Relaxed surfaces of InP3 (R-3m)

Miller indices refer to the conventional cell with roughly a = 7.4 Å, c = 9.9 Å. A slab's termination, or an adsorbate's site, needn't be the most stable one. Unless it was free, the lattice is the bulk crystal's, which may come from another functional.

A (0001) slab (6 In and 18 P atoms), relaxed in RPBE:
24
Lattice="7.5874 0 0 -3.7937 6.5708 0 0 0 22.5933" pbc="T T F"
P -1.755 3.367 7.1
P 1.755 3.367 7.1
P 0 6.407 7.1
In 0 0 7.946
P 0 2.569 8.215
P -1.569 5.286 8.215
P 1.569 5.286 8.215
In 3.794 2.19 8.443
In 0 4.381 10.533
P 2.09 1.206 10.775
P 5.498 1.206 10.775
P 3.794 4.158 10.775
P 3.794 0.223 11.818
P 2.09 3.174 11.818
P 5.498 3.174 11.818
In 0 0 12.06
In 3.794 2.19 14.151
P 0 1.812 14.378
P -2.225 5.665 14.378
P 2.225 5.665 14.378
In 0 4.381 14.648
P 1.755 1.013 15.493
P 5.832 1.013 15.493
P 3.794 4.544 15.493

A (0001) slab with C added as an adsorbate (1 C, 6 In and 18 P atoms), relaxed in RPBE with the first 16 atoms held:
25
Lattice="7.5874 0 0 -3.7937 6.5708 0 0 0 22.5933" pbc="T T F"
P -1.755 3.367 5.85
P 1.755 3.367 5.85
P 0 6.407 5.85
In 0 0 6.696
P 0 2.569 6.965
P -1.569 5.286 6.965
P 1.569 5.286 6.965
In 3.794 2.19 7.193
In 0 4.381 9.283
P 2.09 1.206 9.525
P 5.498 1.206 9.525
P 3.794 4.158 9.525
P 3.794 0.223 10.568
P 2.09 3.174 10.568
P 5.498 3.174 10.568
In 0 0 10.81
In 3.871 1.903 12.879
P 2.279 5.517 12.985
P 0.171 1.525 13.137
In -0.035 4.211 13.069
P 5.937 0.784 14.177
P 1.853 1.205 14.515
P 3.287 4.088 14.489
C 4.836 4.624 14.7
P -1.414 5.597 14.895

A (0001) slab with C added as an adsorbate (1 C, 6 In and 18 P atoms), relaxed in RPBE with the first 16 atoms held:
25
Lattice="7.5874 0 0 -3.7937 6.5708 0 0 0 22.5933" pbc="T T F"
P -1.755 3.367 5.85
P 1.755 3.367 5.85
P 0 6.407 5.85
In 0 0 6.696
P 0 2.569 6.965
P -1.569 5.286 6.965
P 1.569 5.286 6.965
In 3.794 2.19 7.193
In 0 4.381 9.283
P 2.09 1.206 9.525
P 5.498 1.206 9.525
P 3.794 4.158 9.525
P 3.794 0.223 10.568
P 2.09 3.174 10.568
P 5.498 3.174 10.568
In 0 0 10.81
In 3.605 2.33 12.787
P 2.339 5.543 12.89
P -2.138 5.901 13.164
P -0.032 2.255 13.624
In 0.063 4.848 14.094
C 5.417 0.03 14.158
P 3.907 4.632 14.152
P 1.77 1.193 14.427
P 5.762 1.543 14.857

A (0001) slab (6 In and 18 P atoms), relaxed in RPBE with the first 16 atoms held:
24
Lattice="7.5874 0 0 -3.7937 6.5708 0 0 0 22.5933" pbc="T T F"
P -1.755 3.367 5.85
P 1.755 3.367 5.85
P 0 6.407 5.85
In 0 0 6.696
P 0 2.569 6.965
P -1.569 5.286 6.965
P 1.569 5.286 6.965
In 3.794 2.19 7.193
In 0 4.381 9.283
P 2.09 1.206 9.525
P 5.498 1.206 9.525
P 3.794 4.158 9.525
P 3.794 0.223 10.568
P 2.09 3.174 10.568
P 5.498 3.174 10.568
In 0 0 10.81
In 3.94 2.012 12.957
In -0.002 4.28 13.007
P 2.384 5.482 13.036
P 0.182 1.612 13.075
P 5.992 0.826 14.156
P 1.848 0.987 14.399
P 3.74 4.337 14.376
P -1.891 5.353 14.435
